Relaxed surfaces of CdAlBiTe (Pmn21)

Miller indices refer to the conventional cell with roughly a = 4.5 Å, b = 9.1 Å, c = 6.4 Å. A slab's termination, or an adsorbate's site, needn't be the most stable one. Unless it was free, the lattice is the bulk crystal's, which may come from another functional.

A (122) slab (10 Al, 10 Bi, 10 Cd and 10 Te atoms), relaxed in r2SCAN+rVV10 with the first 8 atoms held:
40
Lattice="11.1022 0 0 -3.7455 10.4761 0 0 0 23.8208" pbc="T T F"
Cd -0.013 6.736 11.78
Te 8.25 6.9 11.773
Te 4.538 9.556 11.794
Al 3.784 4.16 11.942
Cd 7.377 9.632 11.941
Bi 4.759 1.614 12.048
Al 7.496 1.612 11.984
Bi 1.047 4.104 11.973
Te 4.427 9.412 6.971
Te 4.484 1.698 7.132
Bi 8.234 6.457 7.101
Bi 0.869 4.052 7.229
Cd 7.06 8.94 7.793
Cd 7.189 1.354 7.912
Al -0.323 6.387 7.998
Al 3.459 3.903 8.051
Cd 3.693 8.154 9.36
Te 0.862 0.399 9.533
Te 0.824 8.223 9.472
Cd 3.703 0.508 9.619
Al 7.524 5.518 9.575
Al 0.104 2.953 9.654
Bi 8.465 2.968 9.827
Bi 4.764 5.521 9.762
Te 0.967 8.281 13.988
Cd 7.383 5.468 14.113
Te 4.548 5.584 14.069
Bi 8.47 2.823 14.244
Bi 1.169 0.345 14.261
Al 0.109 2.868 14.265
Cd 3.846 8.394 14.33
Al 3.934 0.339 14.363
Cd -0.302 6.52 15.709
Cd 3.611 3.61 15.865
Al 7.14 9.198 15.889
Al 7.304 1.111 15.992
Te 0.843 4.107 16.474
Te 8.164 6.872 16.509
Bi 4.712 1.194 16.838
Bi 4.66 9.288 16.933

A (110) slab (6 Al, 6 Bi, 6 Cd and 6 Te atoms), relaxed in r2SCAN+rVV10:
24
Lattice="6.4485 0 0 0 10.1299 0 0 0 27.4608" pbc="T T F"
Bi 5.286 6.343 8.033
Cd 3.28 4.543 8.61
Te 1.23 2.881 9.183
Al 3.804 7.827 9.743
Te 4.746 0.095 9.932
Al 0.052 5.06 10.184
Cd 3.107 2.055 11.225
Bi 1.682 7.038 11.25
Cd 6.329 9.172 12.03
Bi 4.907 4.099 12.213
Te 1.47 1.023 13.305
Al 3.274 6.034 13.259
Al 0.05 3.088 14.201
Te 4.695 8.099 14.156
Bi 1.683 5.023 15.248
Cd 3.105 10.08 15.431
Bi 4.907 2.084 16.211
Cd 6.331 7.067 16.236
Al 3.276 4.062 17.276
Te 1.522 9.027 17.529
Al 0.58 1.295 17.718
Te 4.454 6.241 18.278
Cd 0.056 4.579 18.851
Bi 2.062 2.779 19.428

A (100) slab (6 Al, 6 Bi, 6 Cd and 6 Te atoms), relaxed in r2SCAN+rVV10:
24
Lattice="6.4485 0 0 0 9.0662 0 0 0 25.7568" pbc="T T F"
Bi 5.188 3.515 6.897
Te 4.669 7.854 7.026
Cd 3.63 1.341 7.827
Al 3.712 5.575 7.845
Cd 6.314 7.796 9.329
Al 6.409 3.424 9.359
Te 1.372 1.155 9.507
Bi 1.648 5.579 9.593
Bi 4.931 3.461 11.686
Te 4.623 7.911 11.679
Cd 3.088 1.283 11.813
Al 3.258 5.628 11.819
Al 0.034 3.438 13.938
Cd 6.313 7.783 13.944
Te 1.399 1.155 14.078
Bi 1.706 5.605 14.071
Bi 4.872 3.487 16.163
Te 4.597 7.911 16.25
Cd 3.09 1.27 16.428
Al 3.185 5.643 16.398
Al 0.487 3.491 17.912
Cd 0.405 7.725 17.93
Te 1.445 1.212 18.731
Bi 1.964 5.551 18.859
